Relaxed structures: Fm-3m Be2C(111) on R-3m RbLuS2(0001)

7 cells of Be2C(111) on 4 of RbLuS2(0001), with [12-3] along [1-210]; the film is strained by −2.4% and −2.4% in the plane and +0.6% along its normal. The learned potential PET-MAD placed the film on the substrate, for up to three pairs of terminations. DFT then relaxed up to 6 Å on each side of the interface, with the rest of the substrate held and the rest of the film rigid, and the same atoms of each slab alone.

The interface (112 Be, 56 C, 12 Lu, 12 Rb and 24 S atoms), relaxed in r2SCAN+rVV10:
216
Lattice="-7.8972 0 0 3.9486 -6.8392 0 0 0 57.6" pbc="T T F"
Rb -1.996 -3.432 6.869
Rb -3.97 -0.012 6.869
S -3.958 -4.562 8.948
S -0.002 -4.559 8.939
S -5.932 -1.142 8.948
S -1.976 -1.139 8.939
Lu -1.998 -5.71 10.402
Lu 1.981 -5.695 10.382
Lu -3.973 -2.29 10.402
Lu 0.007 -2.275 10.382
S 0.003 -6.835 11.849
S -1.971 -3.415 11.849
S 1.962 -3.424 11.849
S -0.012 -0.004 11.849
Rb -3.949 -4.559 14.168
Rb 0 -4.559 14.168
Rb -5.923 -1.14 14.168
Rb -1.974 -1.14 14.168
S -1.974 -5.699 16.526
S 1.974 -5.699 16.526
S -3.949 -2.28 16.526
S 0 -2.28 16.526
Lu -1.974 -3.42 17.968
Lu 1.974 -3.42 17.968
Lu -3.949 0 17.968
Lu 0 0 17.968
S -3.949 -4.559 19.41
S 0 -4.559 19.41
S -5.923 -1.14 19.41
S -1.974 -1.14 19.41
Rb -1.974 -5.699 21.768
Rb 1.974 -5.699 21.768
Rb -3.949 -2.28 21.768
Rb 0 -2.28 21.768
S -3.942 -6.835 24.12
S -5.917 -3.414 24.12
S -1.98 -3.421 24.128
S -3.956 -0.002 24.13
Lu -3.97 -4.569 25.571
Lu 0.018 -4.545 25.559
Lu -5.944 -1.15 25.572
Lu -1.956 -1.126 25.559
S -1.986 -5.7 27
S 1.981 -5.691 27.005
S -3.957 -2.283 26.999
S 0.005 -2.272 27.008
Rb -0.005 -6.835 29.015
Rb -1.973 -3.413 29.035
Be -4.043 -6.034 32.156
Be -1.222 -5.058 32.2
Be 1.605 -4.075 32.158
Be -3.489 -3.103 32.196
Be -0.646 -2.115 32.179
Be -5.742 -1.152 32.176
Be -2.903 -0.167 32.206
C -0.656 -6.683 32.668
C 2.165 -5.706 32.677
C -2.914 -4.729 32.669
C -0.093 -3.751 32.666
C -5.17 -2.775 32.681
C -2.348 -1.798 32.665
C 0.472 -0.82 32.682
Be -2.356 -6.361 33.3
Be 0.478 -5.373 33.299
Be -4.61 -4.411 33.301
Be -1.783 -3.422 33.295
Be 1.038 -2.453 33.303
Be -4.047 -1.471 33.3
Be -1.211 -0.492 33.304
Be -0.657 -6.681 34.599
Be 2.163 -5.706 34.601
Be -2.912 -4.728 34.599
Be -0.094 -3.752 34.601
Be -5.169 -2.776 34.6
Be -2.349 -1.797 34.601
Be 0.473 -0.822 34.6
C -2.348 -6.357 35.213
C 0.471 -5.379 35.212
C -4.605 -4.404 35.214
C -1.785 -3.425 35.211
C 1.035 -2.45 35.214
C -4.041 -1.471 35.212
C -1.221 -0.496 35.213
Be -4.041 -6.032 35.837
Be -1.221 -5.054 35.837
Be 1.6 -4.078 35.837
Be -3.477 -3.101 35.836
Be -0.657 -2.123 35.837
Be -5.733 -1.147 35.836
Be -2.914 -0.169 35.837
Be -2.349 -6.357 37.102
Be 0.471 -5.38 37.102
Be -4.605 -4.403 37.102
Be -1.785 -3.426 37.102
Be 1.035 -2.449 37.102
Be -4.041 -1.472 37.102
Be -1.221 -0.495 37.102
C -4.041 -6.031 37.724
C -1.221 -5.054 37.724
C 1.6 -4.077 37.724
C -3.477 -3.1 37.724
C -0.657 -2.123 37.724
C -5.733 -1.146 37.724
C -2.913 -0.169 37.724
Be -0.657 -6.683 38.346
Be 2.163 -5.706 38.346
Be -2.914 -4.729 38.346
Be -0.093 -3.752 38.346
Be -5.17 -2.775 38.346
Be -2.349 -1.798 38.346
Be 0.471 -0.821 38.346
Be -4.041 -6.032 39.613
Be -1.221 -5.055 39.613
Be 1.6 -4.078 39.613
Be -3.477 -3.101 39.613
Be -0.657 -2.124 39.613
Be -5.734 -1.147 39.613
Be -2.913 -0.17 39.613
C -0.657 -6.683 40.236
C 2.164 -5.706 40.236
C -2.913 -4.729 40.236
C -0.093 -3.752 40.236
C -5.169 -2.774 40.236
C -2.349 -1.798 40.236
C 0.471 -0.821 40.236
Be -2.349 -6.357 40.858
Be 0.471 -5.38 40.858
Be -4.606 -4.403 40.858
Be -1.785 -3.426 40.858
Be 1.035 -2.449 40.858
Be -4.042 -1.472 40.858
Be -1.221 -0.495 40.858
Be -0.657 -6.683 42.125
Be 2.164 -5.706 42.125
Be -2.913 -4.729 42.125
Be -0.093 -3.752 42.125
Be -5.169 -2.775 42.125
Be -2.349 -1.798 42.125
Be 0.471 -0.821 42.125
C -2.349 -6.357 42.748
C 0.471 -5.38 42.748
C -4.605 -4.403 42.748
C -1.785 -3.426 42.748
C 1.036 -2.449 42.748
C -4.041 -1.472 42.748
C -1.221 -0.495 42.748
Be -4.042 -6.031 43.37
Be -1.221 -5.054 43.37
Be 1.599 -4.077 43.37
Be -3.478 -3.1 43.37
Be -0.657 -2.123 43.37
Be -5.734 -1.146 43.37
Be -2.914 -0.169 43.37
Be -2.349 -6.357 44.637
Be 0.471 -5.38 44.637
Be -4.605 -4.403 44.637
Be -1.785 -3.426 44.637
Be 1.035 -2.449 44.637
Be -4.041 -1.472 44.637
Be -1.221 -0.495 44.637
C -4.041 -6.031 45.259
C -1.221 -5.054 45.259
C 1.6 -4.077 45.259
C -3.477 -3.1 45.259
C -0.657 -2.123 45.259
C -5.733 -1.146 45.259
C -2.913 -0.169 45.259
Be -0.657 -6.683 45.881
Be 2.163 -5.706 45.881
Be -2.914 -4.729 45.881
Be -0.093 -3.752 45.881
Be -5.17 -2.775 45.881
Be -2.349 -1.798 45.881
Be 0.471 -0.821 45.881
Be -4.041 -6.032 47.138
Be -1.221 -5.055 47.138
Be 1.599 -4.078 47.138
Be -3.477 -3.101 47.138
Be -0.657 -2.124 47.138
Be -5.734 -1.147 47.138
Be -2.913 -0.17 47.138
C -0.657 -6.683 47.743
C 2.163 -5.706 47.743
C -2.913 -4.729 47.743
C -0.093 -3.752 47.743
C -5.17 -2.775 47.743
C -2.349 -1.798 47.743
C 0.471 -0.821 47.743
Be -2.349 -6.357 48.38
Be 0.471 -5.38 48.38
Be -4.605 -4.404 48.38
Be -1.785 -3.426 48.38
Be 1.036 -2.45 48.38
Be -4.041 -1.472 48.38
Be -1.221 -0.495 48.38
Be -0.657 -6.684 49.645
Be 2.164 -5.707 49.645
Be -2.913 -4.73 49.645
Be -0.092 -3.753 49.645
Be -5.169 -2.776 49.645
Be -2.349 -1.799 49.645
Be 0.472 -0.822 49.645
C -2.349 -6.358 50.264
C 0.471 -5.381 50.264
C -4.606 -4.404 50.264
C -1.785 -3.427 50.264
C 1.035 -2.45 50.264
C -4.041 -1.473 50.264
C -1.221 -0.496 50.264
Be -4.042 -6.033 50.759
Be -1.222 -5.056 50.759
Be 1.599 -4.079 50.759
Be -3.478 -3.102 50.759
Be -0.658 -2.125 50.759
Be -5.734 -1.148 50.759
Be -2.914 -0.171 50.759

The strained slab of Fm-3m Be2C(111) alone (112 Be and 56 C atoms), relaxed in r2SCAN+rVV10:
168
Lattice="-7.8972 0 0 3.9486 -6.8392 0 0 0 32" pbc="T T F"
Be -4.04 -6.031 6.69
Be -1.22 -5.054 6.69
Be 1.601 -4.077 6.69
Be -3.476 -3.1 6.69
Be -0.656 -2.123 6.69
Be -5.733 -1.146 6.69
Be -2.912 -0.169 6.69
C -0.656 -6.683 7.183
C 2.165 -5.705 7.183
C -2.912 -4.729 7.183
C -0.092 -3.752 7.183
C -5.168 -2.774 7.183
C -2.348 -1.798 7.183
C 0.472 -0.82 7.183
Be -2.348 -6.357 7.809
Be 0.472 -5.38 7.809
Be -4.604 -4.403 7.809
Be -1.784 -3.426 7.809
Be 1.036 -2.449 7.809
Be -4.04 -1.472 7.809
Be -1.22 -0.495 7.809
Be -0.656 -6.683 9.108
Be 2.165 -5.706 9.108
Be -2.912 -4.729 9.108
Be -0.092 -3.752 9.108
Be -5.168 -2.775 9.108
Be -2.348 -1.798 9.108
Be 0.472 -0.821 9.108
C -2.348 -6.357 9.722
C 0.472 -5.38 9.722
C -4.605 -4.403 9.722
C -1.784 -3.426 9.722
C 1.036 -2.449 9.722
C -4.04 -1.472 9.722
C -1.22 -0.495 9.722
Be -4.041 -6.032 10.345
Be -1.22 -5.055 10.345
Be 1.6 -4.078 10.345
Be -3.476 -3.101 10.345
Be -0.656 -2.124 10.345
Be -5.733 -1.147 10.345
Be -2.912 -0.17 10.345
Be -2.348 -6.358 11.61
Be 0.472 -5.381 11.61
Be -4.605 -4.404 11.61
Be -1.784 -3.427 11.61
Be 1.036 -2.45 11.61
Be -4.04 -1.472 11.61
Be -1.22 -0.495 11.61
C -4.04 -6.031 12.233
C -1.22 -5.054 12.233
C 1.6 -4.077 12.233
C -3.476 -3.1 12.233
C -0.656 -2.123 12.233
C -5.733 -1.146 12.233
C -2.912 -0.169 12.233
Be -0.656 -6.683 12.855
Be 2.164 -5.706 12.855
Be -2.913 -4.729 12.855
Be -0.092 -3.752 12.855
Be -5.169 -2.775 12.855
Be -2.349 -1.798 12.855
Be 0.472 -0.821 12.855
Be -4.04 -6.032 14.122
Be -1.22 -5.055 14.122
Be 1.6 -4.078 14.122
Be -3.476 -3.101 14.122
Be -0.656 -2.124 14.122
Be -5.733 -1.147 14.122
Be -2.912 -0.17 14.122
C -0.656 -6.683 14.744
C 2.165 -5.706 14.744
C -2.912 -4.729 14.744
C -0.092 -3.752 14.744
C -5.169 -2.775 14.744
C -2.348 -1.798 14.744
C 0.472 -0.821 14.744
Be -2.349 -6.357 15.367
Be 0.472 -5.38 15.367
Be -4.605 -4.403 15.367
Be -1.785 -3.426 15.367
Be 1.036 -2.449 15.367
Be -4.041 -1.472 15.367
Be -1.22 -0.495 15.367
Be -0.656 -6.683 16.634
Be 2.164 -5.706 16.634
Be -2.912 -4.729 16.634
Be -0.092 -3.752 16.634
Be -5.169 -2.775 16.634
Be -2.348 -1.798 16.634
Be 0.472 -0.821 16.634
C -2.348 -6.357 17.256
C 0.472 -5.38 17.256
C -4.604 -4.403 17.256
C -1.784 -3.426 17.256
C 1.036 -2.449 17.256
C -4.04 -1.472 17.256
C -1.22 -0.495 17.256
Be -4.041 -6.032 17.878
Be -1.22 -5.055 17.878
Be 1.6 -4.078 17.878
Be -3.477 -3.101 17.878
Be -0.656 -2.123 17.878
Be -5.733 -1.147 17.878
Be -2.913 -0.17 17.878
Be -2.348 -6.358 19.145
Be 0.472 -5.381 19.145
Be -4.605 -4.404 19.145
Be -1.784 -3.427 19.145
Be 1.036 -2.45 19.145
Be -4.04 -1.472 19.145
Be -1.22 -0.495 19.145
C -4.04 -6.031 19.768
C -1.22 -5.054 19.768
C 1.6 -4.077 19.768
C -3.476 -3.1 19.768
C -0.656 -2.123 19.768
C -5.733 -1.146 19.768
C -2.912 -0.169 19.768
Be -0.656 -6.683 20.39
Be 2.164 -5.706 20.39
Be -2.913 -4.729 20.39
Be -0.092 -3.752 20.39
Be -5.169 -2.775 20.39
Be -2.349 -1.798 20.39
Be 0.472 -0.821 20.39
Be -4.041 -6.032 21.646
Be -1.22 -5.055 21.646
Be 1.6 -4.078 21.646
Be -3.477 -3.101 21.646
Be -0.656 -2.124 21.646
Be -5.733 -1.147 21.646
Be -2.912 -0.17 21.646
C -0.656 -6.683 22.252
C 2.164 -5.706 22.252
C -2.912 -4.729 22.252
C -0.092 -3.752 22.252
C -5.169 -2.775 22.252
C -2.348 -1.798 22.252
C 0.472 -0.821 22.252
Be -2.348 -6.358 22.888
Be 0.472 -5.381 22.888
Be -4.605 -4.404 22.888
Be -1.784 -3.427 22.888
Be 1.036 -2.45 22.888
Be -4.04 -1.473 22.888
Be -1.22 -0.496 22.888
Be -0.656 -6.684 24.153
Be 2.165 -5.707 24.153
Be -2.912 -4.73 24.153
Be -0.092 -3.753 24.153
Be -5.168 -2.776 24.153
Be -2.348 -1.799 24.153
Be 0.472 -0.822 24.153
C -2.348 -6.358 24.773
C 0.472 -5.381 24.773
C -4.605 -4.404 24.773
C -1.784 -3.427 24.773
C 1.036 -2.45 24.773
C -4.041 -1.473 24.773
C -1.22 -0.496 24.773
Be -4.041 -6.033 25.267
Be -1.221 -5.056 25.267
Be 1.599 -4.079 25.267
Be -3.477 -3.102 25.267
Be -0.657 -2.125 25.267
Be -5.734 -1.148 25.267
Be -2.913 -0.171 25.267
